Relaxed surfaces of Cs3Ag2LiBi2 (C2/m)

Miller indices refer to the conventional cell with roughly a = 11.2 Å, b = 7.0 Å, c = 8.7 Å, beta = 113.5°. A slab's termination, or an adsorbate's site, needn't be the most stable one. Unless it was free, the lattice is the bulk crystal's, which may come from another functional.

A (001) slab (8 Ag, 8 Bi, 12 Cs and 4 Li atoms), relaxed in r2SCAN:
32
Lattice="6.9079 0 0 0 11.5813 0 0 0 32.2866" pbc="T T F"
Cs 3.454 9.889 9.144
Cs 0 7.455 9.774
Cs 3.454 2.353 9.855
Bi 0 0.072 10.105
Bi 3.454 6.093 10.283
Li 0 2.11 12.046
Ag 1.75 5.079 12.231
Ag 5.158 5.079 12.231
Ag 1.593 10.84 12.251
Ag 5.315 10.84 12.251
Li 3.454 7.84 12.382
Bi 0 4.023 14.109
Bi 3.454 9.96 14.149
Cs 3.454 2.231 14.246
Cs 0 7.985 14.219
Cs 0 0.321 16.088
Cs 3.454 6.08 16.199
Cs 0 4.17 18.041
Bi 0 8.022 18.138
Cs 3.454 9.997 18.068
Bi 3.454 2.378 18.177
Li 0 10.142 19.904
Ag 1.861 7.142 20.035
Ag 5.047 7.142 20.035
Ag 1.704 1.322 20.055
Ag 5.204 1.322 20.055
Li 3.454 4.291 20.241
Bi 0 0.307 22.003
Bi 3.454 6.328 22.182
Cs 0 4.047 22.432
Cs 3.454 10.527 22.513
Cs 0 8.093 23.143

A (100) slab (12 Ag, 12 Bi, 18 Cs and 6 Li atoms), relaxed in r2SCAN:
48
Lattice="8.7538 0 0 0 13.8158 0 0 0 32.1633" pbc="T T F"
Cs 2.669 10.361 8.547
Cs 6.879 0.069 9.09
Cs 6.879 6.833 9.11
Li 1.727 3.425 9.616
Bi 7.779 10.363 10.626
Bi 3.336 0.015 10.742
Bi 7.856 3.447 10.76
Bi 3.335 6.897 10.754
Ag 0.99 8.434 11.031
Ag 0.992 12.29 11.027
Ag 0.986 1.418 11.13
Ag 1 5.466 11.114
Cs 4.351 3.455 12.439
Cs 4.312 10.361 12.474
Li 2.414 6.911 13.421
Li 2.429 13.813 13.417
Cs 6.718 13.792 13.541
Cs 6.72 6.927 13.574
Cs 0.516 10.364 14.336
Cs 0.554 3.452 14.437
Bi 1.438 6.928 16.032
Bi 1.465 13.795 16.03
Ag 3.629 1.727 16.082
Bi 5.793 3.474 16.133
Ag 3.631 5.218 16.085
Ag 3.629 8.635 16.082
Bi 5.82 10.342 16.131
Ag 3.627 12.052 16.078
Cs 6.703 0.002 17.726
Cs 6.742 6.906 17.827
Cs 0.539 3.478 18.622
Cs 0.538 10.343 18.589
Li 4.828 3.456 18.747
Li 4.844 10.358 18.742
Cs 2.906 -0.001 19.724
Cs 2.946 6.909 19.689
Ag 6.272 2.036 21.033
Ag 6.257 11.804 21.049
Ag 6.265 4.98 21.136
Ag 6.267 8.836 21.132
Bi 8.156 0.007 21.403
Bi 3.921 3.439 21.421
Bi 3.922 10.373 21.409
Bi 8.232 6.907 21.538
Li 5.531 0.029 22.547
Cs 0.379 3.385 23.073
Cs 0.378 10.437 23.053
Cs 4.589 6.908 23.616
